Relaxed crystal structures

Sr3La2Al2O9 (I4/mmm), relaxed in r2SCAN:
{"group": "I4/mmm", "cell": {"a": 3.723, "c": 30.926}, "sites": [["Sr", "2a", 0, 0, 0], ["Sr", "4e", 0, 0, 0.4163], ["La", "4e", 0, 0, 0.2969], ["Al", "4e", 0, 0, 0.14], ["O", "2b", 0, 0, 0.5], ["O", "4e", 0, 0, 0.0802], ["O", "4e", 0, 0, 0.2178], ["O", "8g", 0, 0.5, 0.1479]]}

Sr3La2Al2O8(O2) (I4/mmm), relaxed in r2SCAN:
{"group": "I4/mmm", "cell": {"a": 3.691, "c": 32.747}, "sites": [["Sr", "2a", 0, 0, 0], ["La", "4e", 0, 0, 0.4036], ["Sr", "4e", 0, 0, 0.2903], ["Al", "4e", 0, 0, 0.1567], ["O", "4e", 0, 0, 0.4777], ["O", "4e", 0, 0, 0.0817], ["O", "4e", 0, 0, 0.2135], ["O", "8g", 0, 0.5, 0.149]]}

Ba3La2Al2O7(O2)2 (I4/mmm), relaxed in r2SCAN:
{"group": "I4/mmm", "cell": {"a": 3.805, "c": 34.449}, "sites": [["Ba", "2b", 0, 0, 0.5], ["Ba", "4e", 0, 0, 0.1988], ["La", "4e", 0, 0, 0.3921], ["Al", "4e", 0, 0, 0.0558], ["O", "2a", 0, 0, 0], ["O", "8g", 0, 0.5, 0.0611], ["O", "4e", 0, 0, 0.1193], ["O", "4e", 0, 0, 0.3212], ["O", "4e", 0, 0, 0.2785]]}

Ba3La2Al2O8(O2) (I4/mmm), relaxed in r2SCAN:
{"group": "I4/mmm", "cell": {"a": 3.818, "c": 33.187}, "sites": [["Ba", "2a", 0, 0, 0], ["La", "4e", 0, 0, 0.404], ["Ba", "4e", 0, 0, 0.2922], ["Al", "4e", 0, 0, 0.1496], ["O", "4e", 0, 0, 0.478], ["O", "4e", 0, 0, 0.0842], ["O", "4e", 0, 0, 0.2066], ["O", "8g", 0, 0.5, 0.1443]]}

LaAcAl2O6 (I4/mmm), relaxed in r2SCAN:
{"group": "I4/mmm", "cell": {"a": 5.412, "c": 15.293}, "sites": [["La", "4e", 0, 0, 0.1236], ["Ac", "4e", 0, 0, 0.374], ["Al", "4c", 0, 0.5, 0], ["Al", "4d", 0, 0.5, 0.25], ["O", "8h", 0.2463, 0.2463, 0], ["O", "8f", 0.25, 0.25, 0.25], ["O", "8g", 0, 0.5, 0.1249]]}

Ba3La2Al2O7(O2)2 (I4mm), relaxed in r2SCAN:
{"group": "I4mm", "cell": {"a": 3.804, "c": 34.817}, "sites": [["La", "2a", 0, 0, 0.5], ["La", "2a", 0, 0, 0.6091], ["Ba", "2a", 0, 0, 0.1997], ["Ba", "2a", 0, 0, 0.8009], ["Ba", "2a", 0, 0, 0.3934], ["Al", "2a", 0, 0, 0.0591], ["Al", "2a", 0, 0, 0.9468], ["O", "2a", 0, 0, 0.0065], ["O", "4b", 0, 0.5, 0.0626], ["O", "4b", 0, 0.5, 0.9524], ["O", "2a", 0, 0, 0.1196], ["O", "2a", 0, 0, 0.8916], ["O", "2a", 0, 0, 0.6789], ["O", "2a", 0, 0, 0.7211], ["O", "2a", 0, 0, 0.2762], ["O", "2a", 0, 0, 0.3186]]}

Ba3La2Al2O7(O2)2 (I4mm), relaxed in r2SCAN:
{"group": "I4mm", "cell": {"a": 3.789, "c": 35.49}, "sites": [["La", "2a", 0, 0, 0.5], ["La", "2a", 0, 0, 0.2046], ["Ba", "2a", 0, 0, 0.615], ["Ba", "2a", 0, 0, 0.8065], ["Ba", "2a", 0, 0, 0.3947], ["Al", "2a", 0, 0, 0.0532], ["Al", "2a", 0, 0, 0.9464], ["O", "2a", 0, 0, 0.0035], ["O", "4b", 0, 0.5, 0.0609], ["O", "4b", 0, 0.5, 0.9518], ["O", "2a", 0, 0, 0.1456], ["O", "2a", 0, 0, 0.8916], ["O", "2a", 0, 0, 0.69], ["O", "2a", 0, 0, 0.7316], ["O", "2a", 0, 0, 0.2793], ["O", "2a", 0, 0, 0.321]]}
